Relaxed crystal structures

LaRhAsO (P4/nmm), relaxed in r2SCAN:
{"group": "P4/nmm", "origin": 2, "cell": {"a": 4.124, "c": 8.593}, "sites": [["La", "2c", 0.25, 0.25, 0.3604], ["Rh", "2a", 0.75, 0.25, 0], ["As", "2c", 0.25, 0.25, 0.8476], ["O", "2b", 0.75, 0.25, 0.5]]}

LaRhSbO (P4/nmm), relaxed in r2SCAN:
{"group": "P4/nmm", "origin": 2, "cell": {"a": 4.227, "c": 9.032}, "sites": [["La", "2c", 0.25, 0.25, 0.3726], ["Rh", "2a", 0.75, 0.25, 0], ["Sb", "2c", 0.25, 0.25, 0.835], ["O", "2b", 0.75, 0.25, 0.5]]}

LaTcAsO (P4/nmm), relaxed in r2SCAN:
{"group": "P4/nmm", "origin": 2, "cell": {"a": 4.042, "c": 9.066}, "sites": [["La", "2c", 0.25, 0.25, 0.3635], ["Tc", "2a", 0.75, 0.25, 0], ["As", "2c", 0.25, 0.25, 0.8366], ["O", "2b", 0.75, 0.25, 0.5]]}

LaTcPO (P4/nmm), relaxed in r2SCAN:
{"group": "P4/nmm", "origin": 2, "cell": {"a": 4.082, "c": 8.554}, "sites": [["La", "2c", 0.25, 0.25, 0.3579], ["Tc", "2a", 0.75, 0.25, 0], ["P", "2c", 0.25, 0.25, 0.8636], ["O", "2b", 0.75, 0.25, 0.5]]}

LaRePO (P4/nmm), relaxed in r2SCAN:
{"group": "P4/nmm", "origin": 2, "cell": {"a": 3.977, "c": 8.937}, "sites": [["La", "2c", 0.25, 0.25, 0.3586], ["Re", "2a", 0.75, 0.25, 0], ["P", "2c", 0.25, 0.25, 0.8485], ["O", "2b", 0.75, 0.25, 0.5]]}

LaRuGeO (P4/nmm), relaxed in r2SCAN:
{"group": "P4/nmm", "origin": 2, "cell": {"a": 4.253, "c": 8.242}, "sites": [["La", "2c", 0.25, 0.25, 0.3612], ["Ru", "2a", 0.75, 0.25, 0], ["Ge", "2c", 0.25, 0.25, 0.8672], ["O", "2b", 0.75, 0.25, 0.5]]}

LaGaSiO (P4/nmm), relaxed in r2SCAN:
{"group": "P4/nmm", "origin": 2, "cell": {"a": 4.09, "c": 9.26}, "sites": [["La", "2c", 0.25, 0.25, 0.3688], ["Ga", "2a", 0.75, 0.25, 0], ["Si", "2c", 0.25, 0.25, 0.8352], ["O", "2b", 0.75, 0.25, 0.5]]}

LaGaSiO (P4/nmm), relaxed in PBEsol:
{"group": "P4/nmm", "origin": 2, "cell": {"a": 4.064, "c": 9.019}, "sites": [["La", "2c", 0.25, 0.25, 0.3667], ["Ga", "2a", 0.75, 0.25, 0], ["Si", "2c", 0.25, 0.25, 0.8291], ["O", "2b", 0.75, 0.25, 0.5]]}

LaTcSiH (P4/nmm), relaxed in r2SCAN:
{"group": "P4/nmm", "origin": 2, "cell": {"a": 4.118, "c": 8.157}, "sites": [["La", "2c", 0.25, 0.25, 0.3377], ["Tc", "2a", 0.75, 0.25, 0], ["Si", "2c", 0.25, 0.25, 0.8379], ["H", "2b", 0.75, 0.25, 0.5]]}

LaCoSiH (P4/nmm), relaxed in r2SCAN:
{"group": "P4/nmm", "origin": 2, "cell": {"a": 3.921, "c": 8.23}, "sites": [["La", "2c", 0.25, 0.25, 0.3231], ["Co", "2a", 0.75, 0.25, 0], ["Si", "2c", 0.25, 0.25, 0.863], ["H", "2b", 0.75, 0.25, 0.5]]}
